Relaxed structures: P3221 SiO2(01-11) on Pnma GeS(100)

2 cells of SiO2(01-11) on 4 of GeS(100), with [11-2-3] along [010]; the film is strained by +0.1% and −4.9% in the plane and +0.9% along its normal. The learned potential PET-MAD placed the film on the substrate, for up to three pairs of terminations. DFT then relaxed up to 6 Å on each side of the interface, with the rest of the substrate held and the rest of the film rigid, and the same atoms of each slab alone.

The strained slab of P3221 SiO2(01-11) alone (72 O and 36 Si atoms), relaxed in r2SCAN+rVV10:
108
Lattice="-7.2042 0 0 -3.6021 -8.8186 0 0 0 32" pbc="T T F"
O -6.552 -4.427 6.713
O -4.751 -0.018 6.713
O -9.556 -5.998 6.945
O -7.755 -1.588 6.944
O -5.149 -7.651 7.028
O -3.348 -3.241 7.027
Si -5.894 -6.044 7.327
Si -4.093 -1.635 7.327
Si -8.665 -7.358 7.458
Si -6.864 -2.948 7.458
Si -3.175 -4.758 7.742
Si -1.373 -0.349 7.742
O -7.268 -6.622 7.871
O -5.468 -2.212 7.872
O -4.658 -5.361 8.038
O -2.857 -0.951 8.038
O -9.355 -7.733 8.854
O -7.554 -3.324 8.854
O -2.628 -4.706 9.282
O -0.826 -0.296 9.282
O -5.653 -7.13 10.312
O -3.852 -2.721 10.312
Si -8.999 -7.722 10.42
Si -7.198 -3.313 10.419
Si -4.63 -8.33 10.684
O -6.291 -4.615 10.736
Si -2.829 -3.921 10.684
O -4.49 -0.205 10.737
O -8.153 -6.433 10.877
O -6.352 -2.024 10.877
O -3.208 -7.732 11.182
Si -6.592 -6.137 11.155
O -1.407 -3.323 11.182
Si -4.791 -1.727 11.155
O -3.369 -4.757 11.97
O -1.568 -0.347 11.97
O -6.254 -6.368 12.708
O -4.453 -1.958 12.708
Si -3.202 -4.771 13.575
Si -1.401 -0.362 13.575
O -8.893 -8.534 13.653
O -7.092 -4.125 13.653
O -9.542 -6.066 13.989
Si -6.152 -5.387 13.988
O -7.741 -1.657 13.989
Si -4.351 -0.978 13.988
O -4.206 -7.897 14.145
O -2.405 -3.488 14.145
O -4.655 -4.852 14.253
O -2.854 -0.442 14.253
Si -9.862 -7.559 14.478
Si -8.061 -3.15 14.478
O -6.67 -6.122 15.321
O -4.869 -1.713 15.321
O -9.555 -7.733 16.059
O -7.754 -3.324 16.059
Si -6.503 -6.136 16.926
Si -4.701 -1.727 16.926
O -3.189 -5.49 17.004
O -1.388 -1.08 17.004
O -5.639 -7.431 17.34
Si -9.453 -6.752 17.339
O -3.838 -3.022 17.34
Si -7.652 -2.343 17.339
O -5.706 -4.853 17.496
O -3.905 -0.444 17.496
O -7.956 -6.217 17.604
O -6.155 -1.808 17.604
Si -4.158 -4.515 17.829
Si -2.357 -0.106 17.829
O -9.971 -7.487 18.672
O -8.17 -3.078 18.672
O -3.851 -4.689 19.41
O -2.05 -0.28 19.41
Si -9.816 -7.504 20.276
O -6.504 -6.836 20.256
Si -8.014 -3.095 20.276
O -4.703 -2.426 20.256
O -8.974 -8.805 20.691
Si -5.589 -8.091 20.661
O -7.173 -4.395 20.691
Si -3.788 -3.682 20.661
O -9.023 -6.226 20.863
O -7.222 -1.816 20.863
O -4.075 -7.571 21.012
O -2.274 -3.162 21.012
Si -7.454 -5.903 21.169
Si -5.653 -1.493 21.169
O -6.181 -8.818 21.967
O -4.38 -4.408 21.967
O -7.061 -6.167 22.699
O -5.26 -1.758 22.699
O -9.684 -8.334 23.518
O -7.883 -3.924 23.518
Si -4.269 -4.516 23.567
Si -2.468 -0.106 23.567
Si -3.607 -7.343 23.832
O -3.297 -5.821 23.801
Si -1.806 -2.933 23.832
O -1.496 -1.411 23.801
O -5.104 -7.727 24.141
Si -7.147 -5.331 24.139
O -3.303 -3.318 24.141
Si -5.346 -0.921 24.139
O -5.617 -4.728 24.342
O -3.816 -0.319 24.342
O -7.892 -5.989 25.296
O -6.091 -1.58 25.296
